Relaxed structures from a DFT study of these cases:
- a Ga vacancy near the interface of amorphous Al2O3 on amorphous InGaZnO4
- a Ga vacancy with added H near the interface of amorphous Al2O3 on amorphous InGaZnO4

They can include metastable forms and reference structures, such as a clean host or a free molecule. Learned potentials proposed many of the starting structures, and made any amorphous part.

A periodic cell (Al52Ga19HIn20O158Zn20, charge +1, net moment 1 μB), relaxed in r2SCAN:
270
Lattice="11 0 0 0 11 0 0 0 25.6374" pbc="T T T"
O 7.589 9.477 0.225
Ga 8.297 3.721 0.314
O 0.292 9.912 0.253
In 2.581 3.927 0.488
Zn 6.934 0.239 0.674
Zn 3.571 0.501 0.671
O 5.721 7.169 0.651
Ga 5.705 5.286 1.079
O 8.98 5.285 1.105
In 10.948 6.131 1.131
In 3.592 7.495 1.082
O 1.399 7.702 1.121
In 9.422 9.082 1.058
O 5.873 3.209 1.182
O 3.85 5.363 1.316
O 3.117 2.173 1.632
O 9.069 2.622 1.621
Zn 10.966 2.881 1.634
O 3.358 9.79 1.612
O 0.424 0.968 1.758
Zn 1.482 9.612 1.85
O 0.928 4.454 2.147
O 5.82 0.259 2.341
O 9.632 7.503 2.513
O 8.821 10.563 2.51
Ga 5.78 2.082 2.571
O 6.407 5.52 2.878
Zn 8.456 5.759 2.967
Ga 10.396 0.286 3.107
O 4.331 7.662 3.087
Ga 2.828 1.973 3.415
Zn 8.811 2.834 3.51
O 0.411 9.7 3.496
In 4.286 9.853 3.514
O 1.074 6.71 3.676
O 7.128 2.047 3.852
O 4.582 2.654 3.901
Ga 1.348 4.868 3.916
Ga 10.727 7.946 3.936
Zn 5.001 4.654 3.958
O 2.899 0.338 4.199
In 7.407 10.889 4.165
O 1.637 2.991 4.332
O 9.335 4.485 4.291
Zn 2.89 7.103 4.259
In 6.043 7.295 4.317
O 6.062 9.354 4.448
O 10.094 1.425 4.525
O 3.219 5.167 4.543
O 7.913 6.838 5.065
O 3.008 8.812 5.101
Zn 1.597 10.102 5.056
Ga 5.7 2.36 5.493
Zn 0.008 2.982 5.565
O 6.186 4.164 5.569
O 8.72 10.071 5.612
O 10.591 8.081 5.716
O 0.806 4.877 5.818
O 6.539 0.835 5.964
In 8.312 4.955 6.032
O 5.061 6.81 6.165
In 2.704 3.949 6.26
In 9.82 0.52 6.572
O 4.108 2.337 6.601
In 8.669 8.195 6.644
Zn 0.343 6.536 6.665
O 0.857 10.664 6.773
Zn 2.675 0.863 7.016
O 9.621 2.672 7.01
In 3.795 8.215 6.983
O 1.406 2.464 7.088
Zn 5.623 5.287 7.217
O 4.144 10.344 7.246
O 9.491 6.226 7.393
O 1.77 7.637 7.465
In 6.418 10.708 7.657
O 3.881 4.574 7.936
O 7.339 4.586 7.929
O 7.055 8.719 7.909
Ga 0.902 9.172 7.957
O 8.429 0.434 8.199
Ga 4.35 2.633 8.524
In 8.013 2.603 8.515
O 6.041 1.91 8.642
O 10.157 8.956 8.568
In 0.209 3.001 8.729
O 3.256 1.134 9.039
Zn 8.729 5.523 9.068
O 4.268 8.337 9.084
Ga 3.911 10.283 9.118
O 2.009 9.719 9.377
O 10.949 1.068 9.466
O 9.445 3.767 9.647
Ga 3.676 5.211 9.712
O 5.426 6.021 9.759
O 5.68 10.44 9.782
O 1.672 3.848 9.94
In 6.25 8.118 9.858
In 9.313 0.026 10.075
Zn 1.628 0.461 10.106
O 8.117 7.091 10.117
Ga 9.795 7.963 10.069
H 6.012 5.386 10.19
O 4.319 3.476 10.258
O 2.451 6.358 10.385
Zn 6.065 1.256 10.539
Zn 2.918 8.144 10.539
O 7.998 1.576 10.601
O 10.469 6.535 10.943
Ga 2.806 2.958 11.218
O 9.743 9.418 11.271
In 1.023 5.281 11.541
O 2.109 1.369 11.689
In 9.16 2.837 11.758
O 3.264 9.598 11.762
O 6.066 8.527 11.935
Zn 8.756 6.319 12.016
O 5.176 1.173 12.212
O 10.963 3.578 12.294
Zn 5.093 10.204 12.305
O 8.149 4.588 12.365
O 2.761 4.262 12.488
O 4.227 6.66 12.616
O 10.079 0.999 12.725
Ga 0.883 1.297 13.037
Ga 9.901 9.082 13.101
O 8.514 7.798 13.283
Ga 2.291 9.309 13.263
O 3.499 7.418 13.425
O 0.648 8.329 13.351
Zn 4.212 4.762 13.533
Ga 5.924 2.025 13.616
O 0.454 5.644 13.6
O 7.779 2.218 13.709
Ga 6.766 8.393 13.652
O 5.861 3.869 13.839
Al 7.74 4.095 14.013
O 6.329 10.161 14.044
O 1.514 10.832 13.969
Al 0.073 4.004 14.093
O 1.004 2.52 14.344
Al 0.652 7.023 14.584
O 9.586 9.992 14.643
In 9.304 1.105 14.791
O 9.431 3.771 14.834
O 7.509 5.609 14.995
O 3.138 9.211 14.99
O 5.789 7.622 15.203
O 5.349 1.468 15.326
O 4.172 5.724 15.346
Al 3.745 7.537 15.374
O 2.046 6.787 15.578
O 10.279 7.27 15.629
Al 6.215 10.93 15.616
Al 2.021 10.451 15.678
O 3.118 3.441 15.782
Al 5.882 5.741 15.801
O 0.698 4.297 16.031
Al 8.704 6.516 16.015
Al 1.443 2.539 16.077
Al 2.469 5.082 16.065
Al 9.894 9.001 16.106
O 7.838 0.342 16.206
O 2.318 1.034 16.305
Al 4.634 2.77 16.383
O 8.245 8.258 16.358
O 0.551 9.663 16.374
O 10.571 1.891 16.482
Al 9.823 3.578 16.667
O 5.808 4.109 16.683
O 5.555 9.763 16.761
Al 6.573 8.25 16.903
O 8.103 2.817 17.248
O 8.95 5.162 17.162
O 3.963 7.691 17.279
O 6.666 6.409 17.352
Al 7.306 4.34 17.6
O 2.786 10.17 17.641
Al 7.915 1.158 17.773
O 2.521 5.257 17.827
O 4.343 1.981 17.917
Al 4.251 9.329 17.86
O 1.578 2.619 18.039
Al 2.679 1.09 18.136
Al 1.04 9.6 18.083
Al 2.769 6.897 18.363
O 10.347 3.536 18.486
O 10.216 9.114 18.518
O 6.505 0.535 18.64
Al 10.914 1.803 18.612
Al 1.172 4.331 18.643
O 1.41 7.966 18.572
O 9.353 0.816 18.738
O 6.758 8.523 18.692
O 0.926 0.229 18.807
O 0.135 5.771 18.878
Al 7.222 6.805 19.132
Al 9.475 5.068 19.208
O 7.489 4.76 19.31
O 8.961 6.858 19.317
Al 10.715 7.457 19.268
Al 5.156 1.533 19.464
O 4.574 9.354 19.638
Al 9.5 10.306 19.641
Al 6.407 9.98 19.796
O 3.382 0.904 19.861
O 3.496 6.742 19.956
O 1.898 4.261 20.34
O 5.98 6.404 20.346
O 0.474 1.932 20.421
O 6.026 2.816 20.447
O 8.02 10.18 20.506
Al 0.995 0.217 20.707
Al 6.184 4.637 20.785
Al 4.873 7.771 20.761
O 2.095 9.779 20.838
O 5.595 0.366 20.877
O 9.79 4.725 20.933
Al 3.784 10.496 20.944
O 0.13 7.495 20.996
Al 2.974 5.481 21.072
O 10.473 10.372 21.065
Al 1.314 3.009 21.469
O 6.226 8.793 21.457
O 4.404 4.576 21.632
Al 6.625 1.671 21.818
Al 0.074 5.798 21.81
Al 1.687 8.191 21.773
O 3.631 8.252 22.012
Al 7.618 9.624 22.137
O 8.293 2.343 22.245
O 1.842 6.291 22.157
O 7.215 4.859 22.299
Al 8.902 4.199 22.389
O 1.016 0.491 22.52
O 2.71 2.466 22.491
O 0.44 3.973 22.63
O 3.887 10.945 22.754
Al 4.164 3.373 22.914
Al 10.631 10.252 22.863
O 7.012 0.108 23.008
O 9.085 9.081 22.984
O 5.632 2.404 23.123
O 9.803 5.945 23.086
Al 2.485 0.863 23.305
O 0.794 8.876 23.274
O 5.047 6.441 23.588
Al 4.163 7.909 23.64
Al 6.598 5.754 23.711
Al 5.371 10.829 23.736
Al 9.292 7.466 23.759
Al 8.723 1.718 23.867
O 10.021 0.529 24.186
O 9.329 3.537 24.21
O 7.598 7.162 24.197
Al 0.115 3.925 24.328
O 5.381 9.124 24.251
O 4.072 3.469 24.683
O 2.85 8.049 24.772
O 2.162 0.526 24.964
Al 5.728 2.645 25.019
Al 1.064 8.398 25.012
O 6.698 4.594 25.095
O 5.211 0.808 25.223
O 7.517 1.947 25.175
O 1.014 5.144 25.197
O 10.281 7.667 25.223
Al 6.575 8.216 25.206
O 0.601 2.571 25.352
Al 0.461 0.738 25.513

A periodic cell (Al52Ga19HIn20O158Zn20, charge +2), relaxed in r2SCAN:
270
Lattice="11 0 0 0 11 0 0 0 25.6374" pbc="T T T"
O 7.587 9.486 0.226
Ga 8.306 3.733 0.309
O 0.29 9.918 0.253
In 2.593 3.941 0.488
Zn 6.937 0.252 0.662
Zn 3.566 0.506 0.66
O 5.716 7.182 0.65
Ga 5.713 5.301 1.075
O 8.982 5.294 1.117
In 10.949 6.138 1.13
In 3.592 7.503 1.085
O 1.4 7.709 1.127
In 9.42 9.085 1.051
O 5.869 3.224 1.171
O 3.857 5.372 1.335
O 3.13 2.18 1.632
O 9.087 2.63 1.608
Zn 10.982 2.893 1.627
O 3.355 9.802 1.616
O 0.444 0.978 1.756
Zn 1.479 9.62 1.847
O 0.935 4.468 2.158
O 5.825 0.268 2.345
O 9.633 7.517 2.522
O 8.826 10.578 2.498
Ga 5.757 2.097 2.553
O 6.409 5.543 2.879
Zn 8.457 5.776 2.975
Ga 10.399 0.304 3.091
O 4.328 7.683 3.099
Ga 2.819 1.985 3.411
Zn 8.803 2.865 3.486
O 0.411 9.717 3.502
In 4.293 9.872 3.508
O 1.074 6.728 3.699
O 7.118 2.086 3.817
O 4.572 2.682 3.897
Zn 4.984 4.684 3.93
Ga 1.355 4.885 3.925
Ga 10.727 7.965 3.942
In 7.403 10.914 4.123
O 2.915 0.358 4.209
O 1.643 3.005 4.348
O 9.331 4.492 4.315
Zn 2.884 7.13 4.266
In 6.037 7.316 4.328
O 10.095 1.441 4.513
O 6.057 9.382 4.478
O 3.219 5.19 4.563
Zn 1.602 10.135 5.045
O 7.907 6.846 5.07
O 3.01 8.839 5.125
Ga 5.704 2.395 5.462
Zn 10.989 3.015 5.558
O 6.178 4.197 5.565
O 8.695 10.082 5.6
O 10.587 8.094 5.729
O 0.805 4.883 5.832
O 6.588 0.899 5.929
In 8.289 4.961 6.045
O 5.08 6.836 6.195
In 2.707 3.937 6.26
In 9.819 0.537 6.525
O 4.132 2.325 6.621
In 8.658 8.205 6.617
Zn 0.322 6.535 6.667
O 0.865 10.677 6.775
O 9.628 2.675 7.018
In 3.776 8.217 6.986
Zn 2.674 0.866 7.054
O 1.417 2.464 7.104
Zn 5.601 5.279 7.219
O 4.239 10.337 7.316
O 9.456 6.249 7.417
O 1.749 7.634 7.483
In 6.43 10.717 7.559
O 3.87 4.568 7.936
O 7.042 8.754 7.894
Ga 0.882 9.178 7.944
O 7.32 4.556 7.955
O 8.431 0.428 8.16
Ga 4.377 2.593 8.536
In 8.006 2.577 8.516
O 10.137 8.991 8.587
O 6.039 1.766 8.676
In 0.213 3.002 8.734
O 3.283 1.094 9.064
Zn 8.733 5.511 9.095
O 4.228 8.304 9.084
Ga 3.949 10.259 9.185
O 2.002 9.714 9.365
O 10.973 1.081 9.495
O 9.437 3.745 9.654
Ga 3.623 5.181 9.707
In 6.202 8.057 9.749
O 5.392 6 9.756
O 1.696 3.863 9.942
In 9.344 10.985 9.999
Zn 1.645 0.45 10.128
O 8.053 7.133 10.14
Ga 9.762 7.965 10.069
O 5.64 10.264 10.108
O 4.331 3.459 10.243
H 5.973 5.36 10.188
O 2.452 6.354 10.446
Zn 2.818 8.159 10.501
Zn 6.115 1.182 10.583
O 8.029 1.524 10.592
O 10.401 6.472 10.857
Ga 2.828 2.962 11.231
O 9.752 9.419 11.267
In 0.992 5.275 11.537
O 2.127 1.378 11.7
O 3.225 9.605 11.742
In 9.163 2.802 11.76
Zn 8.739 6.312 12.029
O 5.159 1.204 12.224
O 5.709 8.083 12.221
O 10.969 3.551 12.286
Zn 4.995 10.233 12.312
O 8.158 4.575 12.365
O 2.786 4.307 12.466
O 4.599 7.021 12.481
O 10.089 0.972 12.758
Ga 0.895 1.284 13.043
Ga 9.905 9.136 13.102
O 8.463 7.866 13.203
O 0.632 8.322 13.33
Ga 2.301 9.269 13.275
O 3.639 7.469 13.358
Ga 5.933 2.044 13.614
O 0.354 5.65 13.567
O 7.783 2.216 13.689
Zn 4.081 4.569 13.735
Ga 6.783 8.338 13.825
O 5.857 3.878 13.871
Al 7.744 4.098 14.015
O 6.293 10.123 13.972
O 1.526 10.813 13.961
Al 0.06 3.995 14.087
O 1.024 2.528 14.329
Al 0.621 7.016 14.561
O 9.575 9.979 14.671
In 9.309 1.102 14.798
O 9.424 3.752 14.841
O 7.52 5.632 14.985
O 3.151 9.216 14.996
O 5.343 1.452 15.308
Al 3.769 7.54 15.331
O 5.793 7.611 15.269
O 4.196 5.729 15.352
O 2.067 6.773 15.473
O 10.277 7.266 15.648
Al 6.202 10.911 15.578
O 3.153 3.464 15.72
Al 2.035 10.459 15.673
Al 5.899 5.725 15.825
O 0.716 4.305 16
Al 8.705 6.507 16.049
Al 1.442 2.54 16.064
Al 2.458 5.096 16.059
Al 9.905 8.999 16.148
O 7.815 0.338 16.175
O 2.341 1.049 16.287
O 8.23 8.258 16.334
Al 4.646 2.758 16.379
O 0.569 9.664 16.362
O 10.583 1.891 16.469
Al 9.81 3.56 16.673
O 5.822 4.096 16.69
O 5.566 9.756 16.748
Al 6.577 8.242 16.944
O 8.104 2.797 17.249
O 8.947 5.139 17.167
O 3.957 7.691 17.264
O 6.686 6.397 17.369
Al 7.31 4.316 17.627
O 2.795 10.182 17.628
Al 7.904 1.135 17.76
O 2.519 5.268 17.811
Al 4.252 9.33 17.849
O 4.346 1.988 17.912
O 1.588 2.627 18.017
Al 2.686 1.094 18.129
Al 1.055 9.603 18.07
Al 2.78 6.901 18.366
O 10.352 3.527 18.48
O 10.206 9.107 18.468
O 6.498 0.523 18.634
Al 10.916 1.797 18.608
Al 1.181 4.329 18.643
O 1.414 7.967 18.558
O 9.355 0.798 18.708
O 6.772 8.515 18.709
O 0.931 0.231 18.792
O 0.139 5.765 18.861
Al 9.485 5.061 19.213
Al 7.232 6.792 19.152
O 7.501 4.754 19.326
O 8.972 6.854 19.305
Al 10.725 7.451 19.255
Al 5.156 1.531 19.465
O 4.577 9.35 19.627
Al 9.498 10.294 19.624
Al 6.405 9.978 19.805
O 3.385 0.903 19.852
O 3.501 6.739 19.956
O 1.905 4.26 20.333
O 0.48 1.932 20.407
O 6.027 2.814 20.444
O 5.983 6.399 20.353
O 8.024 10.185 20.502
Al 0.999 0.215 20.695
Al 6.18 4.632 20.798
Al 4.877 7.77 20.765
O 2.099 9.778 20.824
O 5.595 0.366 20.874
O 9.801 4.726 20.934
Al 3.787 10.493 20.939
O 0.138 7.495 20.982
O 10.482 10.358 21.041
Al 2.977 5.481 21.075
Al 1.314 3.008 21.465
O 6.229 8.797 21.451
O 4.405 4.575 21.632
Al 6.629 1.671 21.818
Al 0.079 5.802 21.813
Al 1.69 8.193 21.769
O 3.633 8.259 22.009
Al 7.621 9.63 22.136
O 8.296 2.349 22.244
O 1.845 6.295 22.156
O 7.218 4.862 22.302
Al 8.905 4.204 22.39
O 1.013 0.491 22.505
O 2.71 2.464 22.485
O 0.45 3.979 22.628
O 3.886 10.947 22.747
Al 4.162 3.371 22.912
Al 10.632 10.253 22.85
O 7.012 0.112 23.004
O 9.091 9.087 22.977
O 5.632 2.405 23.121
O 9.805 5.953 23.082
Al 2.482 0.861 23.296
O 0.796 8.879 23.268
O 5.05 6.45 23.582
Al 4.163 7.916 23.64
Al 6.602 5.765 23.709
Al 5.369 10.837 23.732
Al 9.294 7.473 23.757
Al 8.729 1.725 23.866
O 10.027 0.534 24.178
O 9.337 3.545 24.209
O 7.6 7.174 24.195
O 5.38 9.132 24.247
Al 0.125 3.928 24.326
O 4.075 3.479 24.679
O 2.849 8.054 24.774
O 2.16 0.523 24.954
Al 5.73 2.653 25.014
Al 1.065 8.405 25.009
O 6.708 4.609 25.095
O 5.212 0.815 25.223
O 7.52 1.957 25.172
O 1.018 5.148 25.201
O 10.284 7.671 25.222
Al 6.573 8.227 25.203
O 0.611 2.575 25.348
Al 0.462 0.742 25.506

A periodic cell (Al52Ga19HIn20O158Zn20, charge +2, net moment 2 μB), relaxed in r2SCAN:
270
Lattice="11 0 0 0 11 0 0 0 25.6374" pbc="T T T"
O 7.586 9.491 0.221
Ga 8.295 3.736 0.314
O 0.283 9.921 0.252
In 2.579 3.936 0.496
O 5.705 7.18 0.64
Zn 6.947 0.254 0.692
Zn 3.565 0.508 0.672
Ga 5.7 5.299 1.076
O 8.976 5.299 1.106
In 10.944 6.141 1.133
In 3.582 7.506 1.09
O 1.392 7.714 1.128
In 9.415 9.089 1.054
O 5.87 3.224 1.182
O 3.846 5.373 1.327
O 3.115 2.176 1.643
O 9.069 2.636 1.619
Zn 10.965 2.892 1.634
O 3.338 9.814 1.637
O 0.421 0.977 1.757
Zn 1.463 9.623 1.854
O 0.926 4.465 2.148
O 5.813 0.268 2.357
O 9.613 7.521 2.519
O 8.793 10.59 2.486
Ga 5.752 2.096 2.565
O 6.399 5.543 2.876
Zn 8.447 5.777 2.963
Ga 10.368 0.306 3.089
O 4.315 7.682 3.093
Ga 2.812 1.982 3.424
Zn 8.789 2.861 3.5
O 0.379 9.717 3.494
In 4.257 9.87 3.538
O 1.044 6.721 3.681
O 7.106 2.076 3.845
O 4.564 2.675 3.9
Zn 4.982 4.675 3.941
Ga 1.332 4.882 3.918
Ga 10.702 7.963 3.945
In 7.375 10.902 4.141
Zn 2.865 7.114 4.243
O 2.886 0.366 4.258
O 1.622 3.008 4.336
O 9.331 4.501 4.294
In 6.029 7.311 4.314
O 10.078 1.446 4.51
O 3.204 5.184 4.541
O 6.03 9.371 4.478
O 7.902 6.854 5.062
O 2.959 8.815 5.107
Zn 1.553 10.111 5.053
Ga 5.708 2.387 5.472
Zn 10.994 3.006 5.557
O 6.179 4.194 5.559
O 8.701 10.073 5.574
O 10.589 8.107 5.734
O 0.799 4.895 5.83
O 6.542 0.861 5.952
In 8.298 4.968 6.029
O 5.051 6.828 6.166
In 2.697 3.962 6.255
In 9.789 0.541 6.519
O 4.115 2.357 6.593
In 8.644 8.208 6.623
Zn 0.327 6.549 6.673
O 0.824 10.684 6.775
Zn 2.687 0.88 6.952
O 9.616 2.692 7.004
In 3.767 8.219 6.97
O 1.407 2.471 7.083
Zn 5.612 5.302 7.211
O 4.135 10.356 7.221
O 9.47 6.253 7.398
O 1.74 7.649 7.519
In 6.404 10.72 7.63
O 3.87 4.585 7.934
O 7.327 4.585 7.927
O 7.057 8.744 7.918
Ga 0.866 9.2 7.948
O 8.418 0.448 8.155
Ga 4.353 2.633 8.506
In 8.007 2.604 8.512
O 6.037 1.895 8.645
O 10.137 9.007 8.622
In 0.192 3.015 8.706
O 3.248 1.141 9.023
Zn 8.713 5.526 9.062
O 4.244 8.351 9.066
Ga 3.905 10.302 9.085
O 1.989 9.745 9.381
O 10.916 1.113 9.511
O 9.432 3.771 9.651
Ga 3.694 5.201 9.711
O 5.432 6.038 9.719
In 6.237 8.138 9.846
O 5.658 10.431 9.785
O 1.661 3.842 9.944
In 9.307 10.971 9.996
Zn 1.61 0.512 10.064
H 6.04 5.406 10.125
O 8.1 7.086 10.132
Ga 9.777 7.956 10.092
O 4.324 3.467 10.244
Zn 2.796 8.164 10.412
Zn 6.073 1.239 10.54
O 2.521 6.331 10.498
O 8.009 1.53 10.592
O 10.468 6.521 10.941
Ga 2.815 2.94 11.197
O 9.711 9.418 11.289
In 1.011 5.247 11.536
O 2.132 1.34 11.689
In 9.159 2.797 11.748
O 3.264 9.433 11.825
O 6.074 8.525 11.942
Zn 8.741 6.289 12.015
O 5.18 1.132 12.219
O 10.956 3.546 12.307
Zn 5.075 10.175 12.291
O 8.143 4.553 12.374
O 2.766 4.221 12.492
O 4.749 6.27 12.535
O 10.098 0.98 12.771
O 3.857 6.992 12.914
Ga 0.889 1.341 13.028
Ga 9.867 9.092 13.112
Ga 2.194 9.387 13.249
O 8.518 7.773 13.3
O 0.631 8.338 13.337
Ga 5.968 1.945 13.626
O 0.442 5.644 13.589
O 7.805 2.19 13.719
Ga 6.789 8.411 13.656
O 5.835 3.787 13.888
Zn 3.975 4.244 13.888
Al 7.727 4.066 14.02
O 1.54 10.891 14.012
Al 0.064 4.008 14.098
O 6.365 10.171 14.056
O 1.045 2.553 14.343
Al 0.64 7.03 14.567
O 9.598 9.965 14.681
In 9.321 1.071 14.806
O 9.432 3.777 14.853
O 3.161 9.14 14.888
O 7.5 5.599 14.983
O 5.771 7.628 15.203
O 4.167 5.759 15.334
O 5.363 1.434 15.352
O 2.073 6.805 15.507
Al 3.765 7.557 15.498
Al 6.244 10.909 15.642
O 3.187 3.472 15.709
O 10.3 7.257 15.652
Al 2.089 10.445 15.696
Al 5.884 5.741 15.786
O 0.74 4.31 16.025
Al 8.714 6.503 15.992
Al 1.42 2.53 16.081
Al 2.45 5.11 16.076
O 7.859 0.332 16.232
Al 9.92 8.987 16.162
O 2.355 1.056 16.302
Al 4.678 2.75 16.4
O 8.253 8.237 16.352
O 0.604 9.643 16.355
O 10.585 1.901 16.477
Al 9.79 3.567 16.681
O 5.808 4.116 16.683
O 5.557 9.739 16.763
Al 6.593 8.239 16.916
O 8.941 5.162 17.16
O 8.092 2.82 17.261
O 3.951 7.698 17.327
O 6.649 6.408 17.354
Al 7.298 4.355 17.609
O 2.818 10.163 17.591
Al 7.915 1.159 17.793
O 2.526 5.274 17.828
O 4.348 2.005 17.935
Al 4.28 9.337 17.902
O 1.593 2.638 18.024
Al 2.692 1.107 18.141
Al 1.062 9.606 18.068
Al 2.765 6.898 18.417
O 10.351 3.538 18.482
O 10.21 9.122 18.458
O 6.498 0.529 18.641
Al 10.923 1.808 18.618
Al 1.17 4.34 18.647
O 1.414 7.979 18.582
O 9.367 0.819 18.737
O 6.76 8.524 18.699
O 0.957 0.237 18.784
O 0.133 5.78 18.856
Al 7.221 6.804 19.143
Al 9.475 5.077 19.212
O 7.494 4.773 19.315
O 8.963 6.871 19.314
Al 10.715 7.462 19.262
Al 5.162 1.534 19.482
Al 9.502 10.301 19.629
O 4.579 9.352 19.662
Al 6.412 9.976 19.819
O 3.394 0.891 19.856
O 3.495 6.742 19.993
O 1.891 4.272 20.343
O 0.49 1.932 20.407
O 5.979 6.405 20.355
O 6.035 2.819 20.452
O 8.031 10.185 20.509
Al 1.008 0.216 20.7
Al 6.182 4.638 20.8
Al 4.883 7.767 20.8
O 2.101 9.781 20.829
O 5.603 0.369 20.887
O 9.796 4.734 20.931
O 0.139 7.497 20.986
O 10.491 10.358 21.041
Al 3.79 10.492 20.964
Al 2.971 5.478 21.102
Al 1.308 3.012 21.474
O 6.24 8.797 21.461
O 4.403 4.569 21.639
Al 6.633 1.676 21.83
Al 0.074 5.806 21.818
Al 1.689 8.198 21.78
O 3.632 8.281 22.025
Al 7.627 9.635 22.148
O 8.299 2.353 22.248
O 1.84 6.3 22.175
O 7.217 4.866 22.303
Al 8.906 4.21 22.393
O 1.017 0.497 22.507
O 2.706 2.471 22.49
O 0.435 3.979 22.632
O 3.889 10.96 22.762
Al 4.163 3.37 22.923
Al 10.634 10.258 22.855
O 7.017 0.117 23.014
O 9.096 9.09 22.981
O 5.631 2.403 23.13
O 9.798 5.956 23.082
Al 2.48 0.87 23.308
O 0.798 8.886 23.273
O 5.048 6.461 23.556
Al 6.596 5.768 23.71
Al 4.161 7.926 23.653
Al 5.374 10.847 23.748
Al 9.29 7.474 23.762
Al 8.727 1.73 23.873
O 10.027 0.54 24.177
O 9.331 3.55 24.213
O 7.594 7.178 24.196
Al 0.117 3.933 24.333
O 5.379 9.139 24.253
O 4.069 3.474 24.689
O 2.846 8.062 24.782
O 2.157 0.528 24.964
Al 5.728 2.653 25.026
Al 1.06 8.409 25.015
O 6.693 4.609 25.094
O 5.213 0.818 25.238
O 7.519 1.96 25.178
O 1.014 5.154 25.199
O 10.281 7.674 25.223
Al 6.571 8.231 25.208
O 0.604 2.578 25.353
Al 0.457 0.745 25.513
